Relaxed point defects in TiSn7O16 (Fmmm)

Each is one defect in a periodic cell, named by the atoms that it adds and removes. Nearby atoms may have rearranged, and its site needn't be the most stable one. Unless it was free, the lattice is the bulk crystal's, which may come from another functional.

Ti in place of one O atom (O47Sn21Ti4, charge +3, atomic moments summing to 0.9 μB), loosely relaxed in r2SCAN:
72
Lattice="-6.6995 6.7054 0 -6.6995 -6.7054 0 -6.6995 0 9.5229" pbc="T T T"
O -7.995 3.007 0.169
O -6.668 -5.451 1.479
Sn -10.431 -0.178 1.458
Sn -3.391 0.014 1.543
O -6.676 5.486 1.487
Sn -6.702 -3.382 1.57
O -10.109 -2.134 1.554
O -3.312 -2.022 1.555
O -3.426 2.032 1.574
O -10.17 2.088 1.581
Sn -6.451 3.52 1.573
O -6.687 -1.295 1.716
Ti -8.325 1.411 1.691
O -6.46 1.353 1.833
O -8.04 3.11 2.978
O -15.465 0.028 3.118
O -8.651 0.207 3.073
O -7.995 -3.469 3.152
Sn -10.013 -3.387 3.182
O -12.058 -3.217 3.237
O -4.625 -0.115 3.198
Sn -13.455 0.009 3.168
O -11.399 -0.044 3.18
O -12.124 3.336 3.172
Sn -10.124 3.461 3.19
Ti -6.477 -0.169 3.26
O -9.945 -2.018 4.711
O -6.745 -1.337 4.706
Sn -10.05 0.027 4.729
O -6.659 1.218 4.692
O -10.088 2.069 4.712
Sn -6.723 3.28 4.741
O -10.073 -4.667 4.757
O -13.525 -1.341 4.754
Sn -16.679 0.015 4.766
O -13.404 1.239 4.804
Sn -13.417 3.287 4.77
O -9.954 4.683 4.768
O -12.09 -3.408 6.325
O -8.022 -3.36 6.344
Sn -10.058 -3.336 6.318
O -11.413 -0.068 6.279
Ti -13.394 -0.038 6.305
O -8.768 0.03 6.318
Sn -6.741 -0.044 6.345
O -4.697 -0.05 6.287
O -8.017 3.225 6.313
O -12.097 3.438 6.338
Sn -10.056 3.355 6.333
O -15.413 0.028 6.366
O -13.352 1.244 7.747
O -13.427 -1.337 7.775
Sn -16.826 0.008 7.839
Sn -13.412 -3.382 7.892
O -9.985 -2.038 7.909
Sn -10.119 0 7.878
O -10.082 2.031 7.893
Sn -13.425 3.292 7.913
O -13.436 -5.447 7.974
O -16.649 -2.025 7.951
O -16.72 2.043 7.958
O -13.539 5.372 8.022
O -18.208 -0.045 9.331
Sn -13.462 -0.111 9.419
Ti -6.864 0.049 9.438
O -12.066 3.327 9.437
O -14.693 -3.318 9.509
O -12.117 -3.281 9.492
Sn -10.099 -3.284 9.482
O -11.418 -0.045 9.485
O -8.772 0.044 9.482
Sn -10.014 3.287 9.476

Ti in place of one O atom (O47Sn21Ti4, charge +1, atomic moments summing to 0.8 μB), loosely relaxed in r2SCAN:
72
Lattice="-6.6995 6.7054 0 -6.6995 -6.7054 0 -6.6995 0 9.5229" pbc="T T T"
O -4.623 0.101 0.004
O -5.403 3.263 0.011
Sn -9.989 3.371 0.044
O -5.474 -3.514 0.155
Ti -11.447 1.547 1.5
O -6.713 5.428 1.506
O -6.744 -5.41 1.556
Sn -6.959 -3.225 1.599
O -9.963 -2.006 1.6
O -3.324 -1.919 1.58
O -6.759 -1.221 1.643
Sn -9.407 -0.007 1.63
Sn -3.32 0.083 1.587
O -6.856 1.247 1.643
O -3.288 2.108 1.588
Sn -6.701 3.334 1.586
O -12.168 3.151 3.027
O -11.449 0.24 3.118
Sn -10.009 3.365 3.115
O -12.108 -3.338 3.158
Sn -10.093 -3.318 3.199
Sn -13.461 -0.077 3.222
O -15.455 0.033 3.203
O -4.681 0.092 3.161
O -7.967 3.436 3.19
O -8.062 -3.335 3.26
Ti -6.6 0.006 3.267
O -8.56 -0.181 3.444
O -6.511 -1.321 4.694
O -6.676 1.279 4.708
O -10.112 4.666 4.708
Sn -10.062 -6.686 4.782
O -10.039 -4.636 4.777
Sn -13.376 -3.362 4.788
O -10.21 -2.009 4.77
O -13.351 -1.308 4.848
Sn -10.12 0.035 4.765
O -10.016 2.065 4.773
Sn -13.37 3.304 4.758
O -13.451 1.248 4.869
O -7.992 -3.223 6.333
O -15.411 -0.07 6.349
O -8.747 -0.071 6.336
Sn -6.716 -0.023 6.341
O -12.084 3.35 6.332
Sn -10.04 3.391 6.335
O -12.085 -3.469 6.375
Sn -10.042 -3.315 6.359
Ti -13.422 -0.022 6.364
O -11.405 0.047 6.354
O -4.68 0.041 6.354
O -8 3.363 6.354
O -13.403 1.268 7.834
Sn -13.385 -3.398 7.943
O -16.898 -2.004 7.929
O -13.249 -1.327 7.865
Sn -16.78 0.038 7.936
Sn -10.052 0.031 7.912
O -16.664 2.063 7.904
O -10.032 2.078 7.921
Sn -13.379 3.322 7.909
O -13.492 -5.451 7.97
O -10.11 -2.035 7.986
O -13.36 5.403 8.013
O -15.303 -0.214 9.309
O -14.76 -3.266 9.455
Ti -6.79 -0.085 9.465
Sn -13.308 0.004 9.471
O -8.703 0.035 9.497
O -18.197 0.27 9.511
O -14.657 3.328 9.503
Sn -10.089 3.398 9.503

Ti in place of one O atom (O47Sn21Ti4, charge +5, atomic moments summing to 0.7 μB), loosely relaxed in r2SCAN:
72
Lattice="-6.6995 6.7054 0 -6.6995 -6.7054 0 -6.6995 0 9.5229" pbc="T T T"
O -7.986 3.103 0.187
O -6.571 -5.487 1.5
O -10.068 -2.02 1.533
O -13.062 -1.175 1.515
Sn -10.925 -0.228 1.53
Sn -3.377 0.016 1.535
O -10.158 1.878 1.503
Sn -6.433 3.522 1.512
Sn -6.708 -3.409 1.552
O -3.326 -2.078 1.556
O -6.722 -1.294 1.636
O -3.427 2.059 1.568
O -6.578 1.281 1.663
Ti -8.382 1.516 2.016
O -8.052 3.133 2.997
O -7.989 -3.478 3.14
O -15.488 -0.027 3.103
O -8.706 0.115 3.071
O -12.075 -3.274 3.192
Sn -10.001 -3.348 3.161
O -4.648 -0.13 3.154
Sn -13.516 0.033 3.227
O -12.153 3.335 3.162
Sn -10.193 3.524 3.227
Ti -6.485 -0.251 3.253
O -11.473 0.053 3.356
O -6.673 1.2 4.598
Sn -10.015 -6.66 4.747
O -10.073 -4.646 4.728
O -9.978 -2.008 4.707
O -6.731 -1.357 4.7
O -10.045 2.085 4.684
O -13.508 -1.348 4.781
Sn -10.049 0.031 4.78
Sn -13.429 3.271 4.78
Sn -6.675 3.279 4.76
O -9.988 4.712 4.797
O -13.453 1.242 4.857
O -12.075 -3.42 6.338
Sn -10.044 -3.332 6.311
O -8.016 -3.322 6.344
Ti -13.399 -0.06 6.312
O -15.398 0.025 6.307
O -11.419 -0.03 6.327
O -8.74 0.026 6.32
Sn -6.72 -0.033 6.315
O -4.696 -0.013 6.275
O -7.997 3.219 6.297
Sn -10.041 3.346 6.343
O -12.093 3.395 6.339
O -13.462 -1.321 7.821
Sn -16.761 0.01 7.791
O -13.451 -5.435 7.941
Sn -13.411 -3.362 7.891
O -16.619 -2.015 7.941
O -9.985 -2.039 7.911
Sn -10.076 -0.004 7.887
O -13.436 1.223 7.856
O -16.647 2.037 7.931
O -10.039 2.026 7.903
Sn -13.434 3.286 7.911
O -13.507 5.391 8.02
O -18.152 0.052 9.228
Ti -6.864 0.075 9.356
O -12.037 3.333 9.402
O -14.683 -3.377 9.507
O -12.102 -3.304 9.489
Sn -10.081 -3.326 9.462
Sn -13.364 -0.094 9.451
O -11.359 -0.053 9.49
O -8.727 0.01 9.517
Sn -9.993 3.316 9.47

Sn in place of one O atom (O47Sn22Ti3, charge +2), loosely relaxed in r2SCAN:
72
Lattice="-6.6995 6.7054 0 -6.6995 -6.7054 0 -6.6995 0 9.5229" pbc="T T T"
O -5.408 -3.327 0
O -8.015 -3.115 0.002
Sn -7.959 -0.941 0.002
O -4.531 -0.069 -0.001
Ti -0.065 0.06 -0.001
O -5.478 3.01 0
O -7.97 3.24 0
Sn -3.405 3.236 0.002
Sn -10.048 3.314 0
O -6.723 -5.43 1.512
O -10.104 -2.108 1.542
O -6.682 5.473 1.503
Sn -6.646 -3.402 1.633
O -3.302 -2.11 1.582
Sn -3.305 -0.082 1.617
Sn -10.202 -0.026 1.633
O -10.021 2.001 1.574
O -3.366 1.981 1.585
O -6.84 -1.347 1.735
Sn -6.772 3.483 1.678
O -6.647 1.437 1.967
O -4.699 -0.098 3.149
O -8.772 -0.022 3.149
O -8.013 -3.473 3.156
Sn -10.058 -3.393 3.179
O -12.097 -3.202 3.194
O -15.445 -0.026 3.187
Sn -13.438 0.002 3.21
O -11.423 -0.013 3.207
Ti -6.729 -0.018 3.19
O -12.071 3.281 3.185
Sn -10.048 3.311 3.197
O -8.039 3.466 3.235
O -10.082 -4.704 4.749
Sn -6.703 -3.363 4.745
O -10.046 -2.079 4.747
O -6.738 -1.284 4.696
O -6.722 1.279 4.711
O -13.439 -1.286 4.827
Sn -10.079 -0.044 4.771
O -13.418 1.275 4.813
O -10.084 2.001 4.775
Sn -6.703 3.343 4.779
O -10.048 4.628 4.775
Sn -10.078 6.663 4.752
O -12.071 -3.423 6.34
Sn -10.049 -3.393 6.326
O -8.039 -3.239 6.289
Ti -13.43 -0.017 6.333
O -8.746 -0.025 6.336
Sn -6.74 0.005 6.311
O -4.726 -0.01 6.311
Sn -10.057 3.316 6.344
O -12.095 3.507 6.329
O -11.4 -0.1 6.374
O -15.474 -0.027 6.377
O -8.014 3.235 6.366
O -13.345 1.44 7.553
O -13.542 -1.347 7.789
Sn -13.469 3.486 7.845
Sn -13.349 -3.4 7.892
O -10.002 -2.109 7.941
Sn -10.006 -0.079 7.903
Sn -16.908 -0.021 7.885
O -16.719 2.002 7.949
O -10.062 1.984 7.938
O -13.423 -5.429 8.011
O -16.795 -2.102 7.985
O -13.38 5.475 8.016
O -18.125 0.027 9.521
O -8.675 -0.021 9.521
Sn -12.919 0.961 9.521

Sn in place of one O atom (O47Sn22Ti3, charge +4), loosely relaxed in r2SCAN:
72
Lattice="-6.6995 6.7054 0 -6.6995 -6.7054 0 -6.6995 0 9.5229" pbc="T T T"
O -5.361 -3.317 0.009
O -8.709 0.025 0.026
O -8.002 3.298 0.005
O -5.313 3.642 0.144
Sn -11.434 -1.155 1.445
O -6.756 -5.422 1.513
Sn -6.673 -3.32 1.589
O -9.771 -2.128 1.589
O -3.296 -2.093 1.586
Sn -3.384 -0.017 1.593
O -6.926 1.3 1.615
O -3.387 2.011 1.587
Sn -6.763 3.341 1.607
O -6.732 5.464 1.57
O -6.648 -1.247 1.657
Sn -9.117 1.153 1.656
O -12.042 -3.114 3.071
O -11.421 0.017 3.084
O -7.932 -3.46 3.192
Sn -9.951 -3.438 3.2
O -15.505 -0.004 3.188
O -8.642 0.013 3.228
O -4.692 -0.023 3.178
O -12.062 3.287 3.158
O -8.021 3.341 3.191
Ti -6.611 -0.102 3.265
Sn -13.52 0.148 3.255
Sn -10.07 3.495 3.278
O -6.602 1.311 4.647
O -10.016 -2.046 4.705
O -6.673 -1.283 4.699
Sn -10.068 0.001 4.712
O -10.087 2.073 4.746
Sn -10.065 -6.67 4.821
O -10.067 -4.661 4.781
Sn -13.354 -3.303 4.76
O -13.441 -1.225 4.821
Sn -13.358 3.359 4.799
O -10.041 4.722 4.833
O -13.398 1.329 4.889
O -12.053 -3.349 6.327
Sn -10.009 -3.325 6.326
O -11.411 -0.004 6.285
O -8.741 0.043 6.304
Sn -6.709 0.04 6.326
O -7.98 3.321 6.331
O -7.975 -3.262 6.364
Ti -13.409 0.038 6.366
O -4.676 0.011 6.396
O -15.4 0.053 6.388
Sn -10.016 3.376 6.377
O -12.061 3.484 6.379
O -13.385 -1.248 7.847
O -13.446 -5.344 7.943
Sn -13.352 -3.279 7.892
O -10.03 -1.99 7.883
Sn -10.098 0.023 7.857
O -13.307 1.341 7.91
O -10.104 2.037 7.918
O -16.74 2.08 7.95
Sn -13.364 3.432 7.945
O -16.693 -2.042 8.003
Sn -16.735 0.018 7.97
O -13.459 5.508 8.04
Sn -10.058 -3.234 9.432
Ti -6.911 0.239 9.387
Sn -16.615 -3.463 9.498
O -14.617 -3.355 9.499
Sn -13.354 -0.037 9.482
O -11.346 -0.024 9.516
O -18.171 0.114 9.48
O -8.772 0.05 9.502

Sn in place of one O atom (O47Sn22Ti3, charge +6), loosely relaxed in r2SCAN:
72
Lattice="-6.6995 6.7054 0 -6.6995 -6.7054 0 -6.6995 0 9.5229" pbc="T T T"
O -5.472 -3.208 0.012
Sn -3.138 -2.998 0.045
O -11.379 -0.26 0.022
O -4.644 -0.063 0.021
O -2.063 -0.108 0.036
O -8.714 0.054 0.046
Sn -6.656 0.107 0.046
Sn -3.398 3.298 0.044
O -5.42 3.436 0.004
O -7.861 3.777 0.023
O -8.005 -3.52 0.097
O -10.297 2.05 1.321
O -9.932 -2.095 1.614
O -3.476 2.043 1.628
O -6.712 5.529 1.62
Sn -6.844 -3.06 1.678
O -3.408 -1.989 1.706
O -6.742 -1.126 1.67
Sn -9.961 -0.089 1.653
Sn -3.425 0.051 1.671
O -6.685 1.339 1.673
Sn -6.64 3.344 1.663
O -11.391 0.025 3.14
O -12.181 3.197 3.094
O -8.054 -3.534 3.19
Sn -10.093 -3.372 3.224
O -12.122 -3.172 3.245
O -4.729 0.005 3.232
O -15.409 0.076 3.184
O -8.698 0.091 3.207
Ti -6.688 0.066 3.25
Sn -10.114 3.33 3.193
O -8.046 3.369 3.164
Sn -13.404 -0.181 3.383
O -6.73 -1.3 4.647
O -6.646 1.272 4.732
O -10.136 2.02 4.725
O -10.187 -4.665 4.799
Sn -6.759 -3.388 4.767
O -10.052 -2.038 4.785
Sn -10.036 -0.007 4.773
Sn -3.377 0.002 4.787
Sn -6.725 3.297 4.806
O -10.09 4.656 4.771
O -13.359 1.238 4.855
O -13.411 -1.37 4.998
Sn -10.116 -3.354 6.347
O -11.41 -0.002 6.341
Sn -6.677 -0.029 6.305
O -15.346 0.063 6.269
O -8.085 3.148 6.317
Sn -10.112 3.292 6.315
O -12.118 3.385 6.304
O -8.063 -3.439 6.371
Ti -13.334 0.058 6.359
O -8.719 0.074 6.378
O -12.188 -3.501 6.529
O -4.617 0.01 6.494
O -13.45 5.289 7.785
Sn -13.68 -3.147 7.905
O -16.521 -2.168 7.949
O -10.075 -1.999 7.885
O -13.532 -1.179 7.938
Sn -16.461 -0.198 7.876
Sn -10.104 0.045 7.906
O -13.404 1.277 7.915
Sn -13.359 3.259 7.877
O -10.143 2.04 7.963
O -16.782 2.06 8.093
O -13.412 -5.59 8.251
Sn -11.721 -5.096 9.15
Ti -13.749 6.043 9.4

Sn in place of one O atom (O47Sn22Ti3, charge +3, atomic moments summing to 0.8 μB), loosely relaxed in r2SCAN:
72
Lattice="-6.6995 6.7054 0 -6.6995 -6.7054 0 -6.6995 0 9.5229" pbc="T T T"
O -5.399 -3.34 0
O -8.011 -3.157 0.003
Sn -8.018 -1.034 0.001
O -11.39 0.024 -0.001
O -1.989 -0.007 -0.001
Ti -0.071 0.061 -0.001
O -5.475 3.021 0
O -7.972 3.235 -0.001
Sn -3.411 3.221 0.002
Sn -10.044 3.316 0
O -6.708 -5.434 1.515
O -10.041 -2.081 1.518
O -6.678 5.481 1.501
Sn -6.625 -3.41 1.636
O -3.3 -2.106 1.584
Sn -3.313 -0.08 1.619
O -10.017 2.01 1.581
O -3.386 1.984 1.59
O -6.813 -1.336 1.672
Sn -10.223 0 1.661
Sn -6.776 3.494 1.67
O -6.703 1.42 1.888
O -4.72 -0.088 3.138
O -8.777 -0.035 3.144
O -7.999 -3.463 3.154
Sn -10.046 -3.382 3.176
O -12.093 -3.216 3.176
O -15.45 -0.025 3.185
Sn -13.448 0.01 3.212
O -11.438 -0.011 3.23
Ti -6.738 -0.043 3.196
O -12.064 3.279 3.195
Sn -10.041 3.319 3.206
O -8.03 3.467 3.235
O -10.071 -4.7 4.744
O -10.05 -2.071 4.744
O -6.741 -1.286 4.682
Sn -3.385 -0.035 4.742
O -6.731 1.27 4.681
O -13.443 -1.286 4.839
Sn -10.084 -0.037 4.781
O -13.429 1.268 4.842
O -10.072 2.005 4.781
Sn -13.392 3.335 4.751
Sn -6.693 3.336 4.773
O -10.052 4.636 4.779
O -12.065 -3.425 6.33
Sn -10.042 -3.386 6.318
O -8.03 -3.237 6.288
Ti -13.439 -0.041 6.326
O -8.749 -0.023 6.337
Sn -6.747 0.012 6.308
O -4.737 -0.009 6.293
Sn -10.044 3.326 6.348
O -12.091 3.491 6.348
O -11.419 -0.09 6.384
O -15.476 -0.041 6.38
O -7.999 3.245 6.369
O -13.402 1.423 7.631
Sn -13.328 -3.407 7.889
O -10.001 -2.105 7.939
O -13.513 -1.335 7.852
Sn -10.012 -0.078 7.901
Sn -16.923 0.001 7.862
O -16.715 2.01 7.942
O -10.08 1.986 7.934
Sn -13.474 3.497 7.852
O -13.409 -5.433 8.008
O -16.734 -2.078 8.009
O -13.375 5.483 8.018
O -11.26 -0.083 9.521
Sn -12.902 0.988 9.521

Sn in place of one O atom (O47Sn22Ti3, charge +5, atomic moments summing to 0.7 μB), loosely relaxed in r2SCAN:
72
Lattice="-6.6995 6.7054 0 -6.6995 -6.7054 0 -6.6995 0 9.5229" pbc="T T T"
O -5.435 -3.121 0.021
Sn -3.182 -3.058 0.008
O -11.315 -0.301 0.016
O -4.641 -0.076 0.01
O -2.059 -0.066 0.014
O -8.699 0.071 0.013
Sn -6.658 0.071 0.021
Sn -3.384 3.318 0.016
O -5.412 3.436 0.003
O -7.901 3.636 0.01
Sn -5.213 -5.126 0.106
O -7.996 -3.491 0.055
O -10.246 2.034 1.416
O -9.875 -2.122 1.622
Sn -3.413 0.04 1.65
O -3.459 2.042 1.606
Sn -6.656 3.326 1.638
O -6.742 5.493 1.605
Sn -6.873 -3.066 1.675
O -3.363 -2.003 1.673
O -6.783 -1.13 1.675
Sn -9.877 -0.126 1.651
O -6.661 1.316 1.661
O -11.363 0.003 3.111
O -12.18 3.239 3.101
O -8.046 3.345 3.15
O -8.057 -3.536 3.208
Sn -10.1 -3.393 3.227
O -12.122 -3.182 3.217
O -4.707 -0.013 3.222
O -15.401 0.085 3.167
O -8.68 0.087 3.235
Sn -10.107 3.329 3.187
Sn -13.384 -0.149 3.34
Ti -6.66 0.063 3.255
O -6.728 -1.293 4.663
O -6.645 1.289 4.711
O -10.147 2.027 4.738
O -10.168 -4.683 4.803
Sn -6.755 -3.386 4.779
O -10.042 -2.054 4.786
Sn -16.741 -0.014 4.785
Sn -10.046 -0.012 4.775
O -13.358 1.241 4.845
Sn -6.743 3.324 4.774
O -10.051 4.652 4.755
O -13.454 -1.343 4.948
O -11.421 -0.018 6.329
Sn -6.673 0.012 6.316
O -15.375 0.089 6.332
O -8.07 3.178 6.32
Sn -10.096 3.324 6.325
O -12.119 3.411 6.315
O -8.07 -3.464 6.389
O -12.172 -3.43 6.424
Sn -10.128 -3.379 6.364
Ti -13.373 0.027 6.367
O -4.634 -0.036 6.416
O -8.721 0.084 6.369
O -13.476 5.321 7.822
Sn -13.578 -3.222 7.888
O -16.584 -2.113 7.94
O -10.036 -2.001 7.869
O -13.487 -1.224 7.911
Sn -16.602 -0.105 7.905
Sn -10.112 0.044 7.89
O -13.365 1.27 7.901
O -10.137 2.046 7.95
Sn -13.363 3.266 7.892
O -13.328 -5.506 8.162
O -17.016 2.033 8.191
Ti -13.727 6.143 9.412
